Relaxed structures from a DFT study of gaseous iPrOH; name: isopropanol

They can include metastable forms and fragments. An ion may have rearranged or come apart. Learned potentials proposed many of the starting structures.

The neutral form of the molecule with SMILES CC(C)O (3 C, 8 H and 1 O atoms, singlet), relaxed in ωB97X-D3(BJ):
12
pbc="F F F"
C -0.054 1.381 -0.116
C 0.304 -0.078 -0.334
C -0.712 -1.021 0.296
O 1.6 -0.268 0.235
H -0.105 1.596 0.955
H 0.704 2.028 -0.562
H -1.022 1.61 -0.567
H 0.353 -0.274 -1.416
H -0.429 -2.067 0.138
H -0.775 -0.84 1.372
H -1.703 -0.873 -0.143
H 1.839 -1.194 0.141

The cation of the molecule with SMILES CC(C)O (3 C, 8 H and 1 O atoms, charge +1, doublet), relaxed in ωB97X-D3(BJ):
12
pbc="F F F"
C -0.021 1.465 -0.077
C 0.314 -0.244 -0.447
C -0.712 -1.086 0.247
O 1.592 -0.375 -0.102
H 0.009 1.501 1.009
H 0.767 2.024 -0.574
H -1.01 1.573 -0.517
H 0.246 -0.117 -1.534
H -0.561 -2.125 -0.068
H -0.615 -1.031 1.335
H -1.719 -0.786 -0.04
H 1.708 -0.799 0.769
